Relaxed structures: P63mc GaN(10-10) on R-3c Ga2O3(10-11)

3 cells of GaN(10-10) on 2 of Ga2O3(10-11), with [0001] along [1-210]; the film is strained by −1.6% and −3.8% in the plane and +1.8% along its normal. The learned potential PET-MAD placed the film on the substrate, for up to three pairs of terminations. DFT then relaxed up to 6 Å on each side of the interface, with the rest of the substrate held and the rest of the film rigid, and the same atoms of each slab alone.

The interface (78 Ga, 42 N and 54 O atoms), relaxed in r2SCAN+rVV10:
174
Lattice="4.9855 0 0 0 9.3991 0 0 0 51.2" pbc="T T F"
O 1.039 4.528 6.859
O 3.531 9.228 6.859
Ga 2.547 3.928 7.602
Ga 0.054 8.627 7.602
O 3.785 2.564 7.71
O 1.293 7.264 7.71
Ga 2.792 0.969 8.066
Ga 0.299 5.668 8.066
O 0.962 0.725 8.349
O 3.454 5.424 8.349
O 1.707 3.15 9.165
O 4.2 7.849 9.165
Ga 0.027 2.318 9.264
Ga 2.52 7.018 9.264
O 3.581 0.952 9.829
O 1.088 5.652 9.829
Ga 2.489 4.293 10.413
Ga 4.981 8.993 10.413
O 4.247 3.575 10.604
O 1.755 8.275 10.604
O 0.776 1.322 11.071
O 3.269 6.022 11.071
Ga 2.5 0.604 11.427
Ga 0.008 5.304 11.427
O 1.485 3.942 11.947
O 3.978 8.642 11.947
Ga 0 2.582 12.321
Ga 2.493 7.282 12.321
O 3.249 1.837 12.697
O 0.756 6.537 12.697
O 4.229 4.328 13.136
O 1.736 9.028 13.136
Ga 2.493 3.583 13.511
Ga 0 8.283 13.511
O 0.98 2.238 13.944
O 3.473 6.938 13.944
Ga 2.493 0.894 14.377
Ga 0 5.593 14.377
O 4.229 0.149 14.752
O 1.736 4.848 14.752
O 3.249 2.64 15.191
O 0.756 7.339 15.191
Ga 0 1.895 15.566
Ga 2.493 6.594 15.566
O 1.513 0.55 15.999
O 4.005 5.249 15.999
Ga 2.493 3.905 16.431
Ga 0 8.604 16.431
O 0.756 3.159 16.807
O 3.249 7.859 16.807
O 4.229 0.951 17.246
O 1.736 5.65 17.246
Ga 2.493 0.206 17.621
Ga 0 4.905 17.621
O 3.473 3.561 18.054
O 0.98 8.26 18.054
Ga 0 2.216 18.487
Ga 2.493 6.915 18.487
O 1.736 1.471 18.862
O 4.229 6.17 18.862
O 0.756 3.962 19.301
O 3.249 8.661 19.301
Ga 2.476 3.21 19.628
Ga 0.025 7.946 19.742
O 3.994 1.826 20.071
O 1.502 6.615 20.122
Ga 4.915 5.247 20.478
Ga 2.538 0.496 20.583
O 3.173 4.518 20.822
O 0.869 9.124 21.041
O 1.711 2.197 21.313
O 4.205 7.011 21.449
Ga 4.974 1.552 21.666
Ga 2.461 6.247 21.768
O 0.872 4.855 22.031
O 3.714 0.182 22.22
Ga 2.365 3.527 22.476
O 4.079 2.8 22.725
Ga 0.141 8.171 22.8
O 1.657 7.211 23.232
O 3.048 5.162 23.352
Ga 4.786 4.342 23.495
O 1.345 0.518 23.671
Ga 3.103 0.213 24.004
O 1.363 3.35 24.064
O 4.166 8.206 24.514
Ga 1.847 5.917 24.669
Ga 0.978 1.802 24.92
O 0.024 5.484 24.937
O 4.112 1.563 24.973
N 2.228 5.331 26.475
Ga 3.975 8.322 26.488
N 2.085 8.393 26.498
N 1.885 2.046 26.596
Ga 4.115 5.276 26.578
Ga 3.778 2.02 26.732
Ga 1.485 3.726 27.401
Ga 1.447 0.433 27.548
N 4.543 3.64 27.46
N 4.649 6.828 27.52
Ga 1.579 6.878 27.487
N 4.518 0.463 27.554
N 2.066 3.682 29.274
Ga 3.987 3.673 29.338
Ga 4.016 6.805 29.345
N 2.062 0.531 29.381
Ga 3.973 0.499 29.387
N 2.103 6.8 29.353
Ga 1.491 2.117 30.279
N 4.557 2.104 30.294
Ga 1.511 5.234 30.283
N 4.578 5.226 30.296
N 4.58 8.349 30.328
Ga 1.505 8.356 30.31
N 2.076 2.1 32.137
Ga 3.994 2.097 32.145
N 2.076 5.233 32.137
Ga 3.994 5.23 32.145
N 2.076 8.366 32.137
Ga 3.994 8.363 32.145
Ga 1.502 0.533 33.097
N 4.57 0.532 33.105
Ga 1.502 3.666 33.097
N 4.57 3.665 33.105
Ga 1.502 6.799 33.097
N 4.57 6.798 33.105
N 2.076 0.533 34.942
N 2.076 3.667 34.942
N 2.076 6.8 34.942
Ga 3.994 0.53 34.95
Ga 3.994 3.664 34.95
Ga 3.994 6.797 34.95
Ga 1.502 2.099 35.902
N 4.57 2.098 35.91
Ga 1.502 5.232 35.902
N 4.57 5.231 35.91
Ga 1.502 8.366 35.902
N 4.57 8.364 35.91
N 2.076 2.1 37.747
N 2.076 5.233 37.747
N 2.076 8.366 37.747
Ga 3.994 2.097 37.755
Ga 3.994 5.23 37.755
Ga 3.994 8.363 37.755
Ga 1.502 0.533 38.706
N 4.57 0.532 38.715
Ga 1.502 3.666 38.706
N 4.57 3.665 38.715
Ga 1.502 6.799 38.706
N 4.57 6.798 38.715
N 2.086 0.53 40.547
N 2.086 3.663 40.547
N 2.086 6.796 40.547
Ga 4.007 0.53 40.569
Ga 4.007 3.663 40.569
Ga 4.007 6.796 40.569
Ga 1.485 2.097 41.457
N 4.563 2.096 41.524
Ga 1.485 5.23 41.457
N 4.563 5.229 41.524
Ga 1.485 8.363 41.457
N 4.563 8.363 41.524
N 2.097 2.096 43.342
N 2.097 5.229 43.342
N 2.097 8.362 43.342
Ga 4.004 2.096 43.444
Ga 4.004 5.229 43.444
Ga 4.004 8.362 43.444
Ga 1.337 0.529 44.04
Ga 1.337 3.663 44.04
Ga 1.337 6.796 44.04
N 4.542 0.529 44.338
N 4.542 3.662 44.338
N 4.542 6.795 44.338

The strained slab of P63mc GaN(10-10) alone (42 Ga and 42 N atoms), relaxed in r2SCAN+rVV10:
84
Lattice="4.9855 0 0 0 9.3991 0 0 0 32" pbc="T T F"
N 2.052 2.106 7.093
N 2.052 5.239 7.093
N 2.052 8.372 7.093
Ga 3.836 2.106 7.367
Ga 3.836 5.239 7.367
Ga 3.836 8.372 7.367
Ga 1.512 0.539 7.974
Ga 1.512 3.672 7.974
Ga 1.512 6.805 7.974
N 4.59 0.539 8.08
N 4.59 3.672 8.08
N 4.59 6.805 8.08
N 2.07 0.54 9.903
N 2.07 3.673 9.903
N 2.07 6.806 9.903
Ga 3.975 0.539 9.963
Ga 3.975 3.672 9.963
Ga 3.975 6.805 9.963
Ga 1.51 2.106 10.853
N 4.575 2.106 10.879
Ga 1.51 5.24 10.853
N 4.575 5.239 10.879
Ga 1.51 8.373 10.853
N 4.575 8.372 10.879
N 2.073 2.108 12.712
Ga 3.991 2.106 12.72
N 2.073 5.242 12.712
Ga 3.991 5.239 12.72
N 2.073 8.375 12.712
Ga 3.991 8.372 12.72
Ga 1.499 0.541 13.671
N 4.567 0.54 13.68
Ga 1.499 3.674 13.671
N 4.567 3.673 13.68
Ga 1.499 6.807 13.671
N 4.567 6.806 13.68
N 2.073 0.542 15.517
Ga 3.991 0.539 15.525
N 2.073 3.675 15.517
Ga 3.991 3.672 15.525
N 2.073 6.808 15.517
Ga 3.991 6.805 15.525
Ga 1.499 2.108 16.476
N 4.567 2.107 16.484
Ga 1.499 5.241 16.476
N 4.567 5.24 16.484
Ga 1.499 8.374 16.476
N 4.567 8.373 16.484
N 2.073 2.108 18.321
Ga 3.991 2.106 18.329
N 2.073 5.242 18.321
Ga 3.991 5.239 18.329
N 2.073 8.375 18.321
Ga 3.991 8.372 18.329
Ga 1.499 0.541 19.281
N 4.567 0.54 19.289
Ga 1.499 3.674 19.281
N 4.567 3.673 19.289
Ga 1.499 6.807 19.281
N 4.567 6.806 19.289
N 2.083 0.539 21.121
Ga 4.004 0.539 21.144
N 2.083 3.672 21.121
Ga 4.004 3.672 21.144
N 2.083 6.805 21.121
Ga 4.004 6.805 21.144
Ga 1.483 2.106 22.031
Ga 1.483 5.239 22.031
Ga 1.483 8.372 22.031
N 4.56 2.105 22.099
N 4.56 5.238 22.099
N 4.56 8.371 22.099
N 2.094 2.104 23.917
N 2.094 5.237 23.917
N 2.094 8.37 23.917
Ga 4.001 2.104 24.018
Ga 4.001 5.237 24.018
Ga 4.001 8.37 24.018
Ga 1.335 0.538 24.615
Ga 1.335 3.671 24.615
Ga 1.335 6.804 24.615
N 4.54 0.537 24.912
N 4.54 3.67 24.912
N 4.54 6.803 24.912
